Relaxed structures: Fm-3m ScN(100) on R-3m TlBiTe2(10-14)

4 cells of ScN(100) on 1 of TlBiTe2(10-14), with [001] along [1-210]; the film is strained by +4.3% and +0.6% in the plane and −0.8% along its normal. The learned potential PET-MAD placed the film on the substrate, for up to three pairs of terminations. DFT then relaxed up to 6 Å on each side of the interface, with the rest of the substrate held and the rest of the film rigid, and the same atoms of each slab alone.

The interface (7 Bi, 40 N, 40 Sc, 14 Te and 7 Tl atoms), relaxed in r2SCAN+rVV10:
108
Lattice="4.5315 0 0 0 9.3948 0 0 0 56" pbc="T T F"
Tl 4.528 5.733 6.694
Te 2.26 8.278 6.711
Te 2.261 3.242 6.916
Bi 4.526 0.942 7.022
Te 4.528 1.076 9.972
Bi 2.262 3.339 9.962
Tl 2.265 7.952 10.001
Te 4.529 5.478 10.111
Te 2.266 3.151 13.208
Tl 0 0.652 13.309
Bi 0 5.349 13.309
Te 2.266 7.547 13.411
Te 0 5.337 16.468
Tl 2.266 2.838 16.569
Bi 2.266 7.535 16.569
Te 0 0.338 16.67
Te 2.266 7.523 19.727
Bi 0 0.326 19.828
Tl 0 5.023 19.828
Te 2.266 2.524 19.929
Te 4.52 0.289 23.048
Tl 2.253 7.193 23.036
Bi 2.253 2.422 23.183
Te 4.519 4.69 23.233
Te 2.25 2.706 26.211
Bi 4.523 5.12 26.19
Te 2.252 7.111 26.287
Tl 4.518 0.484 26.511
Sc 2.213 1.633 29.414
N 4.48 1.671 29.413
Sc 4.479 3.999 29.449
N 2.212 4.075 29.44
Sc 2.213 6.319 29.381
N 4.481 6.349 29.407
N 2.212 8.797 29.447
Sc 4.479 8.704 29.452
N 2.213 1.683 31.578
Sc 4.479 1.667 31.588
Sc 2.213 4.012 31.588
N 4.478 4.01 31.574
N 2.214 6.377 31.575
Sc 4.479 6.362 31.58
Sc 2.213 8.698 31.584
N 4.478 8.703 31.574
Sc 2.213 1.662 33.801
N 4.479 1.667 33.8
N 2.213 4.027 33.806
Sc 4.479 4.021 33.809
Sc 2.213 6.362 33.799
N 4.479 6.363 33.8
N 2.213 8.725 33.808
Sc 4.479 8.715 33.809
N 2.213 1.67 36.014
Sc 4.479 1.67 36.014
Sc 2.213 4.019 36.014
N 4.479 4.019 36.014
N 2.213 6.367 36.014
Sc 4.479 6.367 36.014
Sc 2.213 8.716 36.014
N 4.479 8.716 36.014
Sc 2.213 1.67 38.248
N 4.479 1.67 38.248
N 2.213 4.019 38.248
Sc 4.479 4.019 38.248
Sc 2.213 6.367 38.248
N 4.479 6.367 38.248
N 2.213 8.716 38.248
Sc 4.479 8.716 38.248
N 2.213 1.67 40.481
Sc 4.479 1.67 40.481
Sc 2.213 4.019 40.481
N 4.479 4.019 40.481
N 2.213 6.367 40.481
Sc 4.479 6.367 40.481
Sc 2.213 8.716 40.481
N 4.479 8.716 40.481
Sc 2.213 1.67 42.715
N 4.479 1.67 42.715
N 2.213 4.019 42.715
Sc 4.479 4.019 42.715
Sc 2.213 6.367 42.715
N 4.479 6.367 42.715
N 2.213 8.716 42.715
Sc 4.479 8.716 42.715
N 2.213 1.67 44.949
Sc 4.479 1.67 44.949
Sc 2.213 4.019 44.949
N 4.479 4.019 44.949
N 2.213 6.367 44.949
Sc 4.479 6.367 44.949
Sc 2.213 8.716 44.949
N 4.479 8.716 44.949
Sc 2.215 1.671 47.151
N 4.478 1.669 47.167
N 2.212 4.018 47.167
Sc 4.48 4.02 47.151
Sc 2.215 6.368 47.151
N 4.478 6.367 47.167
N 2.212 8.715 47.167
Sc 4.48 8.717 47.151
N 2.213 1.669 49.324
Sc 4.479 1.668 49.293
Sc 2.214 4.017 49.293
N 4.479 4.018 49.324
N 2.213 6.366 49.324
Sc 4.479 6.366 49.293
Sc 2.214 8.714 49.293
N 4.479 8.715 49.324

The strained slab of Fm-3m ScN(100) alone (40 N and 40 Sc atoms), relaxed in r2SCAN+rVV10:
80
Lattice="4.5315 0 0 0 9.3948 0 0 0 33.6" pbc="T T F"
N 4.475 1.729 6.845
N 2.209 4.078 6.845
N 4.475 6.427 6.845
N 2.209 8.775 6.845
Sc 2.209 1.727 6.854
Sc 4.475 4.075 6.854
Sc 2.209 6.424 6.854
Sc 4.475 8.773 6.854
N 2.209 1.728 8.993
Sc 4.475 1.727 9
Sc 2.209 4.076 9
N 4.475 4.077 8.993
N 2.209 6.425 8.993
Sc 4.475 6.424 9
Sc 2.209 8.773 9
N 4.475 8.774 8.993
Sc 2.209 1.727 11.221
N 4.475 1.728 11.222
N 2.209 4.077 11.222
Sc 4.475 4.075 11.221
Sc 2.209 6.424 11.221
N 4.475 6.426 11.222
N 2.209 8.775 11.222
Sc 4.475 8.773 11.221
N 2.209 1.728 13.431
Sc 4.475 1.728 13.431
Sc 2.209 4.076 13.431
N 4.475 4.076 13.431
N 2.209 6.425 13.431
Sc 4.475 6.425 13.431
Sc 2.209 8.774 13.431
N 4.475 8.774 13.431
Sc 2.209 1.728 15.665
N 4.475 1.728 15.665
N 2.209 4.076 15.665
Sc 4.475 4.076 15.665
Sc 2.209 6.425 15.665
N 4.475 6.425 15.665
N 2.209 8.774 15.665
Sc 4.475 8.774 15.665
N 2.209 1.728 17.898
Sc 4.475 1.728 17.898
Sc 2.209 4.076 17.898
N 4.475 4.076 17.898
N 2.209 6.425 17.898
Sc 4.475 6.425 17.898
Sc 2.209 8.774 17.898
N 4.475 8.774 17.898
Sc 2.209 1.728 20.132
N 4.475 1.728 20.132
N 2.209 4.076 20.132
Sc 4.475 4.076 20.132
Sc 2.209 6.425 20.132
N 4.475 6.425 20.132
N 2.209 8.774 20.132
Sc 4.475 8.774 20.132
N 2.209 1.728 22.366
Sc 4.475 1.728 22.366
Sc 2.209 4.076 22.366
N 4.475 4.076 22.366
N 2.209 6.425 22.366
Sc 4.475 6.425 22.366
Sc 2.209 8.774 22.366
N 4.475 8.774 22.366
Sc 2.211 1.728 24.568
N 4.474 1.727 24.584
N 2.209 4.075 24.584
Sc 4.477 4.077 24.568
Sc 2.211 6.426 24.568
N 4.474 6.424 24.584
N 2.209 8.773 24.584
Sc 4.477 8.775 24.568
N 2.209 1.726 26.741
Sc 4.476 1.726 26.71
Sc 2.21 4.075 26.71
N 4.475 4.075 26.741
N 2.209 6.424 26.741
Sc 4.476 6.423 26.71
Sc 2.21 8.772 26.71
N 4.475 8.773 26.741
